Relaxed crystal structures

FeIn2SiSe6 (P63/mcm), relaxed in r2SCAN+rVV10:
{"group": "P6_3/mcm", "cell": {"a": 6.523, "c": 13.277}, "sites": [["Fe", "2a", 0, 0, 0.25], ["In", "4d", "1/3", "2/3", 0], ["Si", "2b", 0, 0, 0], ["Se", "12k", 0.2979, 0, 0.1141]]}

FeIn2SiSe6 (C2), relaxed in r2SCAN+rVV10:
{"group": "C2", "cell": {"a": 12.871, "b": 5.608, "c": 7.826, "beta": 111}, "sites": [["Si", "2a", 0, 0, 0], ["Fe", "2b", 0, -0.0015, 0.5], ["In", "4c", 0.1644, 0.5228, 0.3164], ["Se", "4c", 0.9868, 0.249, 0.2316], ["Se", "4c", 0.1599, 0.8001, 0.0538], ["Se", "4c", 0.1627, 0.7435, 0.6074]]}

FeIn2SiSe6 (P-1), relaxed in r2SCAN+rVV10:
{"group": "P-1", "cell": {"a": 8.77, "b": 7.792, "c": 7.511, "alpha": 91.27, "beta": 102.29, "gamma": 76.91}, "sites": [["Si", "2i", 0.1708, 0.9598, 0.7938], ["Fe", "2i", 0.183, 0.452, 0.7975], ["In", "2i", 0.2863, 0.1832, 0.2839], ["In", "2i", 0.3103, 0.6711, 0.3352], ["Se", "2i", 0.3491, 0.9064, 0.0733], ["Se", "2i", 0.3538, 0.4222, 0.0922], ["Se", "2i", 0.3401, 0.9276, 0.586], ["Se", "2i", 0.3441, 0.3972, 0.5682], ["Se", "2i", 0.0181, 0.2384, 0.7982], ["Se", "2i", 0.0265, 0.75, 0.7082]]}

FeIn2SiSe6 (P21), relaxed in r2SCAN+rVV10:
{"group": "P2_1", "cell": {"a": 7.016, "b": 6.461, "c": 11.721, "beta": 90.47}, "sites": [["Si", "2a", 0.834, 0, 0.8346], ["In", "2a", 0.8456, 0.0224, 0.1471], ["Fe", "2a", 0.3376, 0.0087, 0.3252], ["In", "2a", 0.835, 0.0256, 0.4984], ["Se", "2a", 0.8097, 0.3609, 0.845], ["Se", "2a", 0.3428, 0.37, 0.0235], ["Se", "2a", 0.8553, 0.4207, 0.1711], ["Se", "2a", 0.3496, 0.3935, 0.3209], ["Se", "2a", 0.8068, 0.4259, 0.4931], ["Se", "2a", 0.3403, 0.3715, 0.677]]}

FeIn2SiSe6 (P21212), relaxed in r2SCAN+rVV10:
{"group": "P2_12_12", "cell": {"a": 5.775, "b": 11.434, "c": 32.261}, "sites": [["Fe", "2a", 0, 0, 0.0446], ["Fe", "2a", 0, 0, 0.8662], ["Fe", "2a", 0, 0, 0.222], ["Fe", "2a", 0, 0, 0.6876], ["In", "4c", 0.4994, 0.2499, 0.0447], ["In", "4c", -0.0009, 0.2504, 0.1339], ["In", "4c", 0.4988, 0.251, 0.2239], ["In", "4c", -0.0106, 0.2472, 0.3115], ["Si", "4c", 0.5083, 0.248, 0.3926], ["Si", "2b", 0, 0.5, 0.5364], ["Si", "2a", 0, 0, 0.5355], ["Se", "4c", 0.7418, 0.1091, 0.9986], ["Se", "4c", 0.2572, 0.109, 0.0908], ["Se", "4c", 0.7579, 0.3913, 0.0877], ["Se", "4c", 0.739, 0.1105, 0.1771], ["Se", "4c", 0.2423, 0.391, 0.1799], ["Se", "4c", 0.2531, 0.1081, 0.2689], ["Se", "4c", 0.7609, 0.3953, 0.2658], ["Se", "4c", 0.7249, 0.1214, 0.3566], ["Se", "4c", 0.2618, 0.3759, 0.3579], ["Se", "4c", 0.2631, 0.1297, 0.4296], ["Se", "4c", 0.739, 0.3726, 0.4298], ["Se", "4c", 0.7503, 0.1173, 0.4996]]}

FeIn2SiSe6 (P-4), relaxed in r2SCAN+rVV10:
{"group": "P-4", "cell": {"a": 8.166, "c": 31.87}, "sites": [["In", "1a", 0, 0, 0], ["In", "1c", 0.5, 0.5, 0], ["In", "4h", 0.2501, 0.7513, 0.0891], ["Fe", "4h", 0.25, 0.2495, 0.0885], ["In", "2g", 0, 0.5, 0.1775], ["In", "2g", 0, 0.5, 0.8209], ["In", "4h", 0.2436, 0.2582, 0.266], ["Fe", "4h", 0.2524, 0.7411, 0.2686], ["In", "2e", 0, 0, 0.3551], ["Si", "2f", 0.5, 0.5, 0.3537], ["Si", "4h", 0.2615, 0.753, 0.4279], ["Si", "2g", 0, 0.5, 0.4977], ["Se", "4h", 0.2733, 0.0105, 0.0419], ["Se", "4h", 0.7724, 0.5097, 0.0424], ["Se", "4h", 0.5127, 0.7318, 0.1351], ["Se", "4h", 0.0127, 0.2281, 0.1351], ["Se", "4h", 0.7671, 0.0135, 0.2233], ["Se", "4h", 0.276, 0.5137, 0.218], ["Se", "4h", 0.011, 0.7243, 0.3128], ["Se", "4h", 0.5024, 0.259, 0.3149], ["Se", "4h", 0.2734, 0.9925, 0.3935], ["Se", "4h", 0.7367, 0.495, 0.3914], ["Se", "4h", 0.4936, 0.7538, 0.468], ["Se", "4h", 0.9874, 0.2581, 0.4611]]}

FeIn2Se4 (I-4), relaxed in r2SCAN+rVV10:
{"group": "I-4", "cell": {"a": 5.754, "c": 11.403}, "sites": [["In", "2a", 0, 0, 0], ["In", "2d", 0, 0.5, 0.75], ["Fe", "2c", 0, 0.5, 0.25], ["Se", "8g", 0.2607, 0.2839, 0.1195]]}

FeIn2Se4 (I-42m), relaxed in r2SCAN+rVV10:
{"group": "I-42m", "cell": {"a": 5.766, "c": 11.446}, "sites": [["Fe", "2a", 0, 0, 0], ["In", "4d", 0, 0.5, 0.25], ["Se", "8i", 0.2579, 0.2579, 0.109]]}

FeIn2SiSe6 (C2), relaxed in r2SCAN+rVV10:
{"group": "C2", "cell": {"a": 12.95, "b": 5.629, "c": 15.754, "beta": 112.76}, "sites": [["Si", "4c", 0.3195, 0, 0.0727], ["In", "4c", 0.4733, 0.5126, 0.2289], ["Fe", "4c", 0.3184, -0.0095, 0.3241], ["In", "4c", 0.155, 0.5008, 0.4111], ["Se", "4c", 0.1651, 0.7609, 0.0344], ["Se", "4c", 0.4808, 0.8041, 0.1061], ["Se", "4c", 0.2975, 0.2301, 0.1874], ["Se", "4c", 0.1513, 0.7461, 0.2702], ["Se", "4c", 0.4809, 0.7288, 0.3778], ["Se", "4c", 0.3403, 0.2612, 0.451]]}

FeIn2SiSe6 (P1), relaxed in r2SCAN+rVV10:
{"group": "P1", "cell": {"a": 6.831, "b": 6.877, "c": 12.851, "alpha": 89.65, "beta": 90.54, "gamma": 120.14}, "sites": [["Fe", "1a", 0.333, 0, 0.5], ["In", "1a", 0.7152, 0.6795, 0.4921], ["In", "1a", 0.037, 0.3049, 0.492], ["Se", "1a", 0.0325, -0.0086, 0.614], ["Se", "1a", 0.3544, 0.6763, 0.6036], ["Se", "1a", 0.676, 0.3122, 0.6034], ["Si", "1a", 0.3616, 0.6583, 0.7798], ["Si", "1a", 0.6925, 0.3216, 0.7797], ["Se", "1a", 0.416, -0.0113, 0.8549], ["Se", "1a", 0.0295, 0.3725, 0.8506], ["Se", "1a", 0.6481, 0.6077, 0.8497], ["Se", "1a", 0.6721, -0.003, 0.3842], ["Se", "1a", 0.0516, 0.6666, 0.3863], ["Se", "1a", 0.3809, 0.326, 0.3811], ["In", "1a", 0.7003, -0.0069, 0.183], ["In", "1a", 0.03, 0.656, 0.185], ["Fe", "1a", 0.3672, 0.3242, 0.1944], ["Se", "1a", 0.0521, 0.0092, 0.1018], ["Se", "1a", 0.3641, 0.6352, 0.1055], ["Se", "1a", 0.6777, 0.3236, 0.1007]]}

FeInSe3 (P3m1), relaxed in r2SCAN+rVV10:
{"group": "P3m1", "cell": {"a": 3.92, "c": 9.312}, "sites": [["Se", "1b", "1/3", "2/3", 0], ["Fe", "1a", 0, 0, 0.0903], ["Se", "1a", 0, 0, 0.3389], ["In", "1b", "1/3", "2/3", 0.522], ["Se", "1c", "2/3", "1/3", 0.6713]]}

FeIn2SiSe6 (C2/c), relaxed in r2SCAN+rVV10:
{"group": "C2/c", "cell": {"a": 12.868, "b": 5.58, "c": 31.867, "beta": 108.7}, "sites": [["Si", "8f", 0.3374, 0.2377, 0.0421], ["In", "8f", 0.4955, 0.7573, 0.1195], ["Fe", "8f", 0.3308, 0.2364, 0.1643], ["In", "8f", 0.1622, 0.7477, 0.2068], ["Se", "8f", 0.1758, 0.0277, 0.0184], ["Se", "8f", 0.4941, 0.031, 0.055], ["Se", "8f", 0.3198, 0.4823, 0.0988], ["Se", "8f", 0.1688, 0.9847, 0.1374], ["Se", "8f", 0.4902, 0.9748, 0.191], ["Se", "8f", 0.3443, 0.5056, 0.2262]]}

FeIn2SiSe6 (C2), relaxed in r2SCAN+rVV10:
{"group": "C2", "cell": {"a": 12.962, "b": 5.585, "c": 59.589, "beta": 101.09}, "sites": [["Si", "4c", 0.2958, 0.0097, 0.0179], ["Si", "4c", 0.3873, 0.51, 0.0536], ["Si", "4c", 0.4777, 0.0096, 0.0894], ["Si", "4c", 0.5756, 0.5, 0.1253], ["Fe", "4c", 0.5149, 0.4885, 0.1884], ["Fe", "4c", 0.7936, 0.4955, 0.2768], ["Fe", "4c", 0.0758, 0.4961, 0.366], ["Fe", "4c", 0.3586, 0.4962, 0.4553], ["In", "4c", 0.6931, 0.0111, 0.1639], ["In", "4c", 0.3286, -0.0029, 0.2096], ["In", "4c", 0.9738, 0.9973, 0.2539], ["In", "4c", 0.6125, 0.9963, 0.2991], ["In", "4c", 0.2563, 0.9963, 0.3435], ["In", "4c", 0.8952, 0.9962, 0.3885], ["In", "4c", 0.5391, 0.9962, 0.4328], ["In", "4c", 0.1781, 0.9962, 0.4778], ["Se", "4c", 0.1521, 0.7596, 0.0087], ["Se", "4c", 0.2438, 0.2587, 0.0445], ["Se", "4c", 0.3354, 0.755, 0.0804], ["Se", "4c", 0.4321, 0.2478, 0.1174], ["Se", "4c", 0.4398, 0.7607, 0.0271], ["Se", "4c", 0.5314, 0.263, 0.0632], ["Se", "4c", 0.6231, 0.7735, 0.1], ["Se", "4c", 0.7304, 0.3094, 0.1336], ["Se", "4c", 0.5271, 0.7276, 0.1543], ["Se", "4c", 0.3609, 0.245, 0.1748], ["Se", "4c", 0.6635, 0.2228, 0.2013], ["Se", "4c", 0.5051, 0.7616, 0.22], ["Se", "4c", 0.7995, 0.7556, 0.2441], ["Se", "4c", 0.7874, 0.7577, 0.3094], ["Se", "4c", 0.6422, 0.2358, 0.2635], ["Se", "4c", 0.9446, 0.2336, 0.2898], ["Se", "4c", 0.0816, 0.7571, 0.3333], ["Se", "4c", 0.07, 0.7573, 0.3987], ["Se", "4c", 0.9247, 0.2349, 0.3528], ["Se", "4c", 0.2269, 0.2348, 0.3792], ["Se", "4c", 0.3644, 0.7573, 0.4226], ["Se", "4c", 0.3528, 0.7574, 0.488], ["Se", "4c", 0.2075, 0.2349, 0.4422], ["Se", "4c", 0.5097, 0.2349, 0.4685]]}

FeIn2SiSe6 (C2), relaxed in r2SCAN+rVV10:
{"group": "C2", "cell": {"a": 12.93, "b": 5.549, "c": 61.242, "beta": 97.46}, "sites": [["Si", "4c", 0.3031, 0.0052, 0.0175], ["Si", "4c", 0.4276, 0, 0.06], ["Si", "4c", 0.5308, 0.5007, 0.0951], ["Si", "4c", 0.6609, 0.4893, 0.1372], ["Fe", "4c", 0.5986, 0.4873, 0.198], ["Fe", "4c", 0.8552, 0.4955, 0.2839], ["Fe", "4c", 0.113, 0.496, 0.3704], ["Fe", "4c", 0.371, 0.4961, 0.4568], ["In", "4c", 0.7858, 0.0086, 0.1756], ["In", "4c", 0.4092, -0.0024, 0.2191], ["In", "4c", 0.0421, 0.9974, 0.262], ["In", "4c", 0.668, 0.9965, 0.3057], ["In", "4c", 0.2999, 0.9964, 0.3485], ["In", "4c", 0.926, 0.9964, 0.3922], ["In", "4c", 0.5579, 0.9964, 0.435], ["In", "4c", 0.184, 0.9964, 0.4786], ["Se", "4c", 0.1611, 0.7569, 0.0103], ["Se", "4c", 0.4551, 0.802, 0.0285], ["Se", "4c", 0.2761, 0.2047, 0.049], ["Se", "4c", 0.5693, 0.2497, 0.0674], ["Se", "4c", 0.3879, 0.7452, 0.0872], ["Se", "4c", 0.6786, 0.7162, 0.1067], ["Se", "4c", 0.5074, 0.2895, 0.1263], ["Se", "4c", 0.8101, 0.2777, 0.1428], ["Se", "4c", 0.6197, 0.7361, 0.1656], ["Se", "4c", 0.4497, 0.2353, 0.1846], ["Se", "4c", 0.7451, 0.2255, 0.2112], ["Se", "4c", 0.582, 0.7578, 0.2288], ["Se", "4c", 0.87, 0.7565, 0.2523], ["Se", "4c", 0.8405, 0.7575, 0.3155], ["Se", "4c", 0.7076, 0.2335, 0.2712], ["Se", "4c", 0.0025, 0.2325, 0.2966], ["Se", "4c", 0.1275, 0.7574, 0.3387], ["Se", "4c", 0.0985, 0.7575, 0.402], ["Se", "4c", 0.9657, 0.2332, 0.3576], ["Se", "4c", 0.2603, 0.2332, 0.3831], ["Se", "4c", 0.3855, 0.7575, 0.4251], ["Se", "4c", 0.3565, 0.7575, 0.4884], ["Se", "4c", 0.2237, 0.2332, 0.4441], ["Se", "4c", 0.5183, 0.2332, 0.4695]]}

FeIn2SiSe6 (P21212), relaxed in r2SCAN+rVV10:
{"group": "P2_12_12", "cell": {"a": 5.618, "b": 11.726, "c": 16.072}, "sites": [["Fe", "2a", 0, 0, 0.0871], ["Fe", "2a", 0, 0, 0.7367], ["In", "4c", 0.0032, 0.751, 0.9088], ["In", "4c", 0.0138, 0.7537, 0.2713], ["Si", "4c", 0.0009, 0.251, 0.5717], ["Se", "4c", 0.1952, 0.381, 0.6478], ["Se", "4c", 0.2321, 0.6084, 0.1744], ["Se", "4c", 0.234, 0.8818, 0.6412], ["Se", "4c", 0.2361, 0.3889, 0.0029], ["Se", "4c", 0.2387, 0.1309, 0.4964], ["Se", "4c", 0.2513, 0.6104, 0.8181]]}
